Relaxed surfaces of Sc2Ni12P7 (P-6)

Miller indices refer to the conventional cell with roughly a = 8.9 Å, c = 3.6 Å. A slab's termination, or an adsorbate's site, needn't be the most stable one. Unless it was free, the lattice is the bulk crystal's, which may come from another functional.

A (12-31) slab (48 Ni, 28 P and 8 Sc atoms), relaxed in RPBE with the first 42 atoms held:
84
Lattice="9.7652 0 0 -1.5041 11.519 0 0 0 23.2063" pbc="T T F"
P 6.299 0.591 9.748
P 6.91 5.485 9.876
P 0.731 8.873 9.871
Ni 6.093 3.118 10.026
Ni 2.79 4.991 9.957
P 3.933 6.991 10.008
Ni -0.725 6.789 10.093
Ni 8.579 4.162 10.314
Sc 3.378 9.736 10.259
Ni 4.257 1.068 10.436
Ni 8.274 1.598 10.376
Ni 0.575 11.099 10.443
Ni 8.409 9.387 10.547
Sc 1.351 2.468 10.642
Ni 6.163 10.56 10.607
Ni 6.271 7.781 10.657
P 0.783 5.216 10.896
Ni 1.895 7.293 10.882
P 4.006 3.337 11.018
Ni 5.093 5.373 11.065
P 9.707 0.083 11.16
P 7.651 3.058 12.046
P 8.261 7.953 12.174
P 2.083 11.34 12.169
Ni 7.445 5.586 12.324
Ni 4.142 7.459 12.255
P 5.285 9.459 12.306
Ni 0.627 9.257 12.391
Sc 6.234 0.685 12.557
Ni 0.165 6.63 12.612
Ni 3.43 2.048 12.741
Ni 5.609 3.536 12.734
Ni -0.14 4.066 12.674
Ni 1.499 0.336 12.844
Ni 9.018 1.509 12.905
Sc 2.703 4.935 12.94
Ni 7.622 10.249 12.955
P 2.134 7.684 13.194
Ni 3.247 9.761 13.18
P 5.357 5.805 13.316
Ni 6.444 7.84 13.363
P 1.293 2.551 13.458
P 3.433 9.66 7.428
P 5.741 3.35 7.62
P -0.645 6.436 7.627
P 2.62 4.564 7.683
Ni 4.783 0.364 8.048
Ni 7.193 1.756 8.043
Ni 1.502 2.572 7.956
Ni 7.66 4.399 7.981
Sc 2.033 7.235 8.026
Ni -0.721 8.577 8.205
Ni 1.397 10.147 8.179
Ni 5.394 10.606 8.154
Ni 7.067 6.939 8.27
Ni 4.937 5.341 8.449
Ni 4.785 8.168 8.404
P 9.159 2.713 8.493
Sc -1.496 11.505 8.464
P 2.672 0.837 8.587
Ni 0.537 4.823 8.567
Ni 3.853 2.915 8.668
P 6.895 9.126 8.736
P 9.025 5.596 14.501
Ni -0.952 8.122 14.474
Ni 3.524 0.151 14.552
P 4.919 2.33 14.583
Ni 5.481 9.911 14.582
Sc 7.598 3.233 14.724
P -0.079 10.486 14.659
P 8.167 0.483 14.783
Ni 1.322 6.526 14.906
Ni 1.534 9.065 14.906
Ni 0.574 1.09 15.037
Ni 0.746 4.085 15.024
Ni 4.74 4.553 15
Ni 6.934 6.045 14.98
Ni 2.858 2.849 15.076
Ni 6.005 0.591 15.25
Sc 4.095 7.428 15.171
P 3.419 10.125 15.508
Ni 7.755 10.22 15.545
P 6.758 8.234 15.587
P 2.703 5.01 15.791

A (12-31) slab (48 Ni, 28 P and 8 Sc atoms), relaxed in RPBE with the first 49 atoms held:
84
Lattice="9.7652 0 0 -1.5041 11.519 0 0 0 23.2063" pbc="T T F"
P 3.433 9.66 6.178
P 5.741 3.35 6.37
P 2.62 4.564 6.433
P -0.645 6.436 6.377
Ni 1.502 2.572 6.706
Ni 7.66 4.399 6.731
Ni 4.783 0.364 6.798
Ni 7.193 1.756 6.793
Sc 2.033 7.235 6.776
Ni 1.397 10.147 6.929
Ni 5.394 10.606 6.904
Ni 7.067 6.939 7.02
Ni -0.721 8.577 6.955
P 9.159 2.713 7.243
Ni 4.937 5.341 7.199
Ni 4.785 8.168 7.154
Sc -1.496 11.505 7.214
P 2.672 0.837 7.337
Ni 0.537 4.823 7.317
Ni 3.853 2.915 7.418
P 6.895 9.126 7.486
P 6.299 0.591 8.498
P 6.91 5.485 8.626
P 0.731 8.873 8.621
Ni 2.79 4.991 8.707
Ni 6.093 3.118 8.776
Ni -0.725 6.789 8.843
P 3.933 6.991 8.758
Sc 3.378 9.736 9.009
Ni 8.274 1.598 9.126
Ni 8.579 4.162 9.064
Ni 4.257 1.068 9.186
Ni 0.575 11.099 9.193
Ni 8.409 9.387 9.297
Sc 1.351 2.468 9.392
Ni 6.271 7.781 9.407
Ni 6.163 10.56 9.357
P 0.783 5.216 9.646
Ni 1.895 7.293 9.632
P 4.006 3.337 9.768
Ni 5.093 5.373 9.815
P 9.707 0.083 9.91
P 7.651 3.058 10.796
P 8.261 7.953 10.924
P 2.083 11.34 10.919
Ni 4.142 7.459 11.005
Ni 7.445 5.586 11.074
Ni 0.627 9.257 11.141
P 5.285 9.459 11.056
Sc 6.238 0.686 11.319
Ni -0.145 4.048 11.416
Ni 0.157 6.596 11.376
Ni 3.416 2.035 11.47
Ni 5.586 3.503 11.482
Ni 1.494 0.259 11.575
Ni 8.975 1.479 11.632
Ni 7.517 10.245 11.613
Sc 2.716 4.922 11.689
Ni 3.29 9.763 11.901
P 2.127 7.712 11.955
P 5.396 5.804 12.089
Ni 6.419 7.881 12.059
P 1.272 2.496 12.29
Ni -0.95 8.131 13.204
Ni 3.526 0.144 13.295
P 4.914 2.325 13.33
P 9.03 5.591 13.253
Ni 5.469 9.917 13.348
P -0.065 10.46 13.42
P 8.144 0.478 13.53
Sc 7.587 3.242 13.464
Ni 6.948 6.077 13.721
Ni 1.33 6.526 13.654
Ni 1.557 9.065 13.661
Ni 0.551 1.026 13.777
Ni 2.869 2.853 13.831
Ni 0.754 4.093 13.778
Ni 4.754 4.549 13.756
Sc 4.1 7.425 13.914
Ni 5.993 0.594 14.013
P 6.752 8.242 14.31
P 3.421 10.126 14.262
Ni 7.749 10.213 14.251
P 2.713 5.015 14.539

A (12-31) slab with C added as an adsorbate (1 C, 48 Ni, 28 P and 8 Sc atoms), relaxed in RPBE with the first 47 atoms held:
85
Lattice="9.7652 0 0 -1.5041 11.519 0 0 0 23.2063" pbc="T T F"
P 2.703 5.01 6.165
P 6.758 8.234 6.37
P 3.419 10.125 6.449
Ni 7.755 10.22 6.411
Ni 6.005 0.591 6.707
Sc 4.095 7.428 6.785
Ni 0.574 1.09 6.92
Ni 2.858 2.849 6.88
Ni 0.746 4.085 6.932
Ni 4.74 4.553 6.957
Ni 6.934 6.045 6.977
Ni 1.322 6.526 7.05
Ni 1.534 9.065 7.05
P 8.167 0.483 7.173
Sc 7.598 3.233 7.232
P -0.079 10.486 7.297
Ni 3.524 0.151 7.405
P 4.919 2.33 7.373
Ni 5.481 9.911 7.374
P 9.025 5.596 7.455
Ni -0.952 8.122 7.482
P 1.293 2.551 8.498
P 5.357 5.805 8.64
Ni 6.444 7.84 8.594
P 2.134 7.684 8.763
Ni 3.247 9.761 8.776
Sc 2.703 4.935 9.017
Ni 7.622 10.249 9.001
Ni 1.499 0.336 9.112
Ni 9.018 1.509 9.051
Ni 3.43 2.048 9.215
Ni 5.609 3.536 9.223
Ni -0.14 4.066 9.282
Ni 0.165 6.63 9.344
Sc 6.234 0.685 9.4
Ni 7.445 5.586 9.632
Ni 0.627 9.257 9.565
P 5.285 9.459 9.65
Ni 4.142 7.459 9.701
P 8.261 7.953 9.783
P 2.083 11.34 9.787
P 7.651 3.058 9.91
P 9.707 0.083 10.796
P 4.006 3.337 10.938
Ni 5.093 5.373 10.892
P 0.783 5.216 11.061
Ni 1.895 7.293 11.074
Sc 1.369 2.45 11.315
Ni 6.183 7.893 11.338
Ni 6.168 10.588 11.329
Ni 8.406 9.386 11.423
Ni 4.217 1.116 11.471
Ni 0.595 11.101 11.53
Ni 8.302 1.6 11.574
Ni 8.602 4.143 11.587
Ni 6.101 3.083 11.809
Ni -0.788 6.715 11.768
Sc 3.366 9.748 11.751
Ni 2.763 4.95 11.989
P 3.962 6.971 11.979
P 6.907 5.539 12.076
P 0.726 8.892 12.135
P 6.309 0.642 12.2
P 6.873 9.146 13.247
Ni 3.827 2.944 13.252
P 2.688 0.829 13.39
P 9.173 2.722 13.449
Ni 0.503 4.782 13.396
Ni 4.945 5.309 13.477
Sc -1.474 11.507 13.49
Ni 4.71 8.273 13.588
Ni 7.004 6.957 13.708
Ni -0.752 8.506 13.713
Ni 1.589 10.153 13.787
Ni 5.453 10.723 13.8
Ni 4.86 0.61 13.923
Ni 7.24 1.809 13.895
Ni 7.618 4.41 13.923
Sc 1.988 7.185 13.904
Ni 1.499 2.552 14.005
P 5.717 3.305 14.305
P 2.595 4.534 14.277
P -0.711 6.388 14.308
C 3.076 8.983 14.426
P 3.777 10.357 15.239

A (12-31) slab with C added as an adsorbate (1 C, 48 Ni, 28 P and 8 Sc atoms), relaxed in RPBE with the first 47 atoms held:
85
Lattice="9.7652 0 0 -1.5041 11.519 0 0 0 23.2063" pbc="T T F"
P 2.703 5.01 6.165
P 6.758 8.234 6.37
P 3.419 10.125 6.449
Ni 7.755 10.22 6.411
Ni 6.005 0.591 6.707
Sc 4.095 7.428 6.785
Ni 0.574 1.09 6.92
Ni 2.858 2.849 6.88
Ni 0.746 4.085 6.932
Ni 4.74 4.553 6.957
Ni 6.934 6.045 6.977
Ni 1.322 6.526 7.05
Ni 1.534 9.065 7.05
P 8.167 0.483 7.173
Sc 7.598 3.233 7.232
P -0.079 10.486 7.297
Ni 3.524 0.151 7.405
P 4.919 2.33 7.373
Ni 5.481 9.911 7.374
P 9.025 5.596 7.455
Ni -0.952 8.122 7.482
P 1.293 2.551 8.498
P 5.357 5.805 8.64
Ni 6.444 7.84 8.594
P 2.134 7.684 8.763
Ni 3.247 9.761 8.776
Sc 2.703 4.935 9.017
Ni 7.622 10.249 9.001
Ni 1.499 0.336 9.112
Ni 9.018 1.509 9.051
Ni 3.43 2.048 9.215
Ni 5.609 3.536 9.223
Ni -0.14 4.066 9.282
Ni 0.165 6.63 9.344
Sc 6.234 0.685 9.4
Ni 7.445 5.586 9.632
Ni 0.627 9.257 9.565
P 5.285 9.459 9.65
Ni 4.142 7.459 9.701
P 8.261 7.953 9.783
P 2.083 11.34 9.787
P 7.651 3.058 9.91
P 9.707 0.083 10.796
P 4.006 3.337 10.938
Ni 5.093 5.373 10.892
P 0.783 5.216 11.061
Ni 1.895 7.293 11.074
Sc 1.366 2.454 11.317
Ni 6.256 7.852 11.3
Ni 6.166 10.586 11.331
Ni 8.414 9.389 11.42
Ni 4.215 1.114 11.493
Ni 0.574 11.119 11.506
Ni 8.271 1.597 11.585
Ni 8.606 4.156 11.581
Sc 3.36 9.748 11.686
Ni 6.096 3.106 11.804
Ni -0.721 6.749 11.799
Ni 2.776 4.924 12.003
P 6.939 5.586 12.027
P 3.938 6.944 11.981
P 0.731 8.879 12.118
P 6.295 0.621 12.227
P 6.889 9.149 13.222
P 2.675 0.852 13.362
Ni 3.959 2.91 13.416
Ni 0.489 4.808 13.406
Sc 9.756 0.016 13.482
P 9.13 2.728 13.452
Ni 5.045 5.262 13.476
Ni 4.782 8.172 13.546
Ni 7.071 6.965 13.691
Ni -0.725 8.578 13.749
Ni 1.414 10.18 13.771
Ni 5.366 10.61 13.787
Ni 7.109 1.841 13.902
Ni 7.51 4.384 13.871
Sc 2.018 7.222 13.932
Ni 4.795 0.457 14.013
Ni 1.489 2.582 13.969
C 5.784 3.555 14.1
P 2.597 4.552 14.269
P -0.65 6.448 14.32
P 3.42 9.646 14.521
P 5.359 2.301 15.284

A (12-31) slab (48 Ni, 28 P and 8 Sc atoms), relaxed in RPBE with the first 47 atoms held:
84
Lattice="9.7652 0 0 -1.5041 11.519 0 0 0 23.2063" pbc="T T F"
P 2.703 5.01 6.165
P 6.758 8.234 6.37
P 3.419 10.125 6.449
Ni 7.755 10.22 6.411
Ni 6.005 0.591 6.707
Sc 4.095 7.428 6.785
Ni 0.574 1.09 6.92
Ni 2.858 2.849 6.88
Ni 0.746 4.085 6.932
Ni 4.74 4.553 6.957
Ni 6.934 6.045 6.977
Ni 1.322 6.526 7.05
Ni 1.534 9.065 7.05
P 8.167 0.483 7.173
Sc 7.598 3.233 7.232
P -0.079 10.486 7.297
Ni 3.524 0.151 7.405
P 4.919 2.33 7.373
Ni 5.481 9.911 7.374
P 9.025 5.596 7.455
Ni -0.952 8.122 7.482
P 1.293 2.551 8.498
P 5.357 5.805 8.64
Ni 6.444 7.84 8.594
P 2.134 7.684 8.763
Ni 3.247 9.761 8.776
Sc 2.703 4.935 9.017
Ni 7.622 10.249 9.001
Ni 1.499 0.336 9.112
Ni 9.018 1.509 9.051
Ni 3.43 2.048 9.215
Ni 5.609 3.536 9.223
Ni -0.14 4.066 9.282
Ni 0.165 6.63 9.344
Sc 6.234 0.685 9.4
Ni 7.445 5.586 9.632
Ni 0.627 9.257 9.565
P 5.285 9.459 9.65
Ni 4.142 7.459 9.701
P 8.261 7.953 9.783
P 2.083 11.34 9.787
P 7.651 3.058 9.91
P 9.707 0.083 10.796
P 4.006 3.337 10.938
Ni 5.093 5.373 10.892
P 0.783 5.216 11.061
Ni 1.895 7.293 11.074
Sc 1.361 2.456 11.313
Ni 6.245 7.853 11.3
Ni 6.165 10.592 11.329
Ni 8.407 9.386 11.421
Ni 4.236 1.117 11.475
Ni 0.573 11.117 11.505
Ni 8.295 1.601 11.581
Ni 8.61 4.146 11.591
Sc 3.353 9.758 11.687
Ni 6.108 3.108 11.821
Ni -0.743 6.736 11.787
Ni 2.76 4.942 11.98
P 3.94 6.966 11.969
P 6.915 5.536 12.07
P 0.723 8.876 12.118
P 6.318 0.639 12.254
P 6.891 9.141 13.223
Ni 3.871 2.922 13.286
P 2.67 0.847 13.36
Ni 0.536 4.818 13.39
P 9.174 2.72 13.453
Ni 4.894 5.371 13.51
Ni 4.778 8.188 13.55
Sc -1.494 11.512 13.491
Ni 7.055 6.955 13.689
Ni -0.729 8.552 13.745
Ni 1.388 10.162 13.787
Ni 5.395 10.623 13.804
Ni 4.775 0.375 13.883
Ni 7.198 1.812 13.925
Ni 7.677 4.423 13.932
Sc 2.03 7.233 13.926
Ni 1.514 2.58 14.001
P 5.75 3.405 14.31
P 2.626 4.568 14.274
P -0.657 6.421 14.318
P 3.428 9.676 14.516

A (12-31) slab with O added as an adsorbate (48 Ni, 1 O, 28 P and 8 Sc atoms), relaxed in RPBE with the first 49 atoms held:
85
Lattice="9.7652 0 0 -1.5041 11.519 0 0 0 23.2063" pbc="T T F"
P 3.433 9.66 6.178
P 5.741 3.35 6.37
P 2.62 4.564 6.433
P -0.645 6.436 6.377
Ni 1.502 2.572 6.706
Ni 7.66 4.399 6.731
Ni 4.783 0.364 6.798
Ni 7.193 1.756 6.793
Sc 2.033 7.235 6.776
Ni 1.397 10.147 6.929
Ni 5.394 10.606 6.904
Ni 7.067 6.939 7.02
Ni -0.721 8.577 6.955
P 9.159 2.713 7.243
Ni 4.937 5.341 7.199
Ni 4.785 8.168 7.154
Sc -1.496 11.505 7.214
P 2.672 0.837 7.337
Ni 0.537 4.823 7.317
Ni 3.853 2.915 7.418
P 6.895 9.126 7.486
P 6.299 0.591 8.498
P 6.91 5.485 8.626
P 0.731 8.873 8.621
Ni 2.79 4.991 8.707
Ni 6.093 3.118 8.776
Ni -0.725 6.789 8.843
P 3.933 6.991 8.758
Sc 3.378 9.736 9.009
Ni 8.274 1.598 9.126
Ni 8.579 4.162 9.064
Ni 4.257 1.068 9.186
Ni 0.575 11.099 9.193
Ni 8.409 9.387 9.297
Sc 1.351 2.468 9.392
Ni 6.271 7.781 9.407
Ni 6.163 10.56 9.357
P 0.783 5.216 9.646
Ni 1.895 7.293 9.632
P 4.006 3.337 9.768
Ni 5.093 5.373 9.815
P 9.707 0.083 9.91
P 7.651 3.058 10.796
P 8.261 7.953 10.924
P 2.083 11.34 10.919
Ni 4.142 7.459 11.005
Ni 7.445 5.586 11.074
Ni 0.627 9.257 11.141
P 5.285 9.459 11.056
Sc 6.241 0.699 11.317
Ni -0.159 4.067 11.415
Ni 0.177 6.619 11.351
Ni 3.396 2.039 11.456
Ni 5.591 3.509 11.487
Ni 1.49 0.255 11.571
Ni 8.98 1.482 11.621
Ni 7.517 10.215 11.605
Sc 2.751 4.916 11.709
Ni 3.292 9.769 11.898
P 2.138 7.73 11.95
P 5.371 5.793 12.082
Ni 6.419 7.838 12.095
P 1.257 2.517 12.288
P -0.687 5.672 13.201
Ni -0.954 8.112 13.211
Ni 3.529 0.152 13.288
P 4.847 2.284 13.269
Ni 5.472 9.931 13.337
P -0.06 10.49 13.432
P 8.137 0.48 13.51
Sc 7.544 3.308 13.642
Ni 1.375 6.547 13.653
Ni 1.553 9.086 13.657
Ni 0.536 1.032 13.764
Ni 2.846 2.872 13.825
Ni 0.749 4.137 13.774
Ni 4.807 4.564 13.874
Ni 6.968 6.088 13.856
Sc 4.096 7.474 13.91
Ni 5.986 0.606 14.009
Ni 7.754 10.226 14.247
P 6.75 8.276 14.327
P 3.423 10.135 14.259
P 2.719 5.019 14.548
O 6.581 4.468 14.816

A (12-31) slab with O added as an adsorbate (48 Ni, 1 O, 28 P and 8 Sc atoms), relaxed in RPBE with the first 47 atoms held:
85
Lattice="9.7652 0 0 -1.5041 11.519 0 0 0 23.2063" pbc="T T F"
P 2.703 5.01 6.165
P 6.758 8.234 6.37
P 3.419 10.125 6.449
Ni 7.755 10.22 6.411
Ni 6.005 0.591 6.707
Sc 4.095 7.428 6.785
Ni 0.574 1.09 6.92
Ni 2.858 2.849 6.88
Ni 0.746 4.085 6.932
Ni 4.74 4.553 6.957
Ni 6.934 6.045 6.977
Ni 1.322 6.526 7.05
Ni 1.534 9.065 7.05
P 8.167 0.483 7.173
Sc 7.598 3.233 7.232
P -0.079 10.486 7.297
Ni 3.524 0.151 7.405
P 4.919 2.33 7.373
Ni 5.481 9.911 7.374
P 9.025 5.596 7.455
Ni -0.952 8.122 7.482
P 1.293 2.551 8.498
P 5.357 5.805 8.64
Ni 6.444 7.84 8.594
P 2.134 7.684 8.763
Ni 3.247 9.761 8.776
Sc 2.703 4.935 9.017
Ni 7.622 10.249 9.001
Ni 1.499 0.336 9.112
Ni 9.018 1.509 9.051
Ni 3.43 2.048 9.215
Ni 5.609 3.536 9.223
Ni -0.14 4.066 9.282
Ni 0.165 6.63 9.344
Sc 6.234 0.685 9.4
Ni 7.445 5.586 9.632
Ni 0.627 9.257 9.565
P 5.285 9.459 9.65
Ni 4.142 7.459 9.701
P 8.261 7.953 9.783
P 2.083 11.34 9.787
P 7.651 3.058 9.91
P 9.707 0.083 10.796
P 4.006 3.337 10.938
Ni 5.093 5.373 10.892
P 0.783 5.216 11.061
Ni 1.895 7.293 11.074
Sc 1.36 2.454 11.306
Ni 6.272 7.846 11.287
Ni 6.167 10.584 11.331
Ni 8.423 9.389 11.426
Ni 4.216 1.131 11.489
Ni 0.576 11.123 11.507
Ni 8.291 1.593 11.577
Ni 8.596 4.141 11.573
Sc 3.354 9.753 11.688
Ni 6.091 3.063 11.811
Ni -0.726 6.755 11.783
Ni 2.784 4.959 12.045
P 6.955 5.565 12.036
P 3.936 6.961 11.989
P 0.743 8.876 12.131
P 6.311 0.637 12.243
P 6.915 9.16 13.228
Ni 0.487 4.779 13.343
P 2.673 0.852 13.367
P 9.143 2.709 13.446
Ni 3.836 2.953 13.377
Ni 5.163 5.303 13.415
Ni 4.815 8.224 13.507
Sc -1.477 11.506 13.493
Ni 7.106 6.982 13.673
Ni -0.692 8.557 13.763
Ni 1.411 10.175 13.793
Ni 5.413 10.645 13.809
Ni 4.791 0.411 13.9
Ni 7.193 1.783 13.932
Ni 7.649 4.409 13.919
Ni 1.452 2.519 14.066
Sc 2.059 7.229 14.058
P 2.471 4.47 14.244
P -0.637 6.417 14.323
P 5.754 3.35 14.37
P 3.456 9.699 14.509
O 2.808 5.679 15.241

A (12-31) slab with O added as an adsorbate (48 Ni, 1 O, 28 P and 8 Sc atoms), relaxed in RPBE with the first 47 atoms held:
85
Lattice="9.7652 0 0 -1.5041 11.519 0 0 0 23.2063" pbc="T T F"
P 2.703 5.01 6.165
P 6.758 8.234 6.37
P 3.419 10.125 6.449
Ni 7.755 10.22 6.411
Ni 6.005 0.591 6.707
Sc 4.095 7.428 6.785
Ni 0.574 1.09 6.92
Ni 2.858 2.849 6.88
Ni 0.746 4.085 6.932
Ni 4.74 4.553 6.957
Ni 6.934 6.045 6.977
Ni 1.322 6.526 7.05
Ni 1.534 9.065 7.05
P 8.167 0.483 7.173
Sc 7.598 3.233 7.232
P -0.079 10.486 7.297
Ni 3.524 0.151 7.405
P 4.919 2.33 7.373
Ni 5.481 9.911 7.374
P 9.025 5.596 7.455
Ni -0.952 8.122 7.482
P 1.293 2.551 8.498
P 5.357 5.805 8.64
Ni 6.444 7.84 8.594
P 2.134 7.684 8.763
Ni 3.247 9.761 8.776
Sc 2.703 4.935 9.017
Ni 7.622 10.249 9.001
Ni 1.499 0.336 9.112
Ni 9.018 1.509 9.051
Ni 3.43 2.048 9.215
Ni 5.609 3.536 9.223
Ni -0.14 4.066 9.282
Ni 0.165 6.63 9.344
Sc 6.234 0.685 9.4
Ni 7.445 5.586 9.632
Ni 0.627 9.257 9.565
P 5.285 9.459 9.65
Ni 4.142 7.459 9.701
P 8.261 7.953 9.783
P 2.083 11.34 9.787
P 7.651 3.058 9.91
P 9.707 0.083 10.796
P 4.006 3.337 10.938
Ni 5.093 5.373 10.892
P 0.783 5.216 11.061
Ni 1.895 7.293 11.074
Sc 1.355 2.445 11.311
Ni 6.254 7.836 11.282
Ni 8.408 9.395 11.419
Ni 6.163 10.591 11.354
Ni 4.235 1.115 11.473
Ni 0.569 11.116 11.503
Ni 8.294 1.596 11.589
Ni 8.607 4.164 11.576
Sc 3.373 9.771 11.696
Ni -0.743 6.748 11.776
Ni 6.11 3.059 11.854
Ni 2.765 4.943 11.979
P 3.936 6.959 11.962
P 6.913 5.544 12.061
P 0.732 8.88 12.11
P 6.321 0.635 12.272
P 6.861 9.088 13.165
Ni 3.848 2.906 13.287
P 2.668 0.849 13.351
P 9.168 2.813 13.378
Ni 0.54 4.843 13.393
Ni 4.94 5.314 13.49
Ni 4.781 8.19 13.518
Sc 9.668 0.009 13.688
Ni 7.061 6.943 13.694
Ni -0.736 8.55 13.725
Ni 1.402 10.163 13.78
Ni 4.781 0.364 13.866
Ni 7.65 4.435 13.922
Sc 2.036 7.244 13.925
Ni 1.485 2.585 13.995
Ni 5.461 10.587 13.994
Ni 7.281 1.779 14.061
P 5.753 3.33 14.304
P 2.632 4.565 14.263
P -0.652 6.442 14.33
P 3.431 9.653 14.513
O 8.226 0.257 14.908
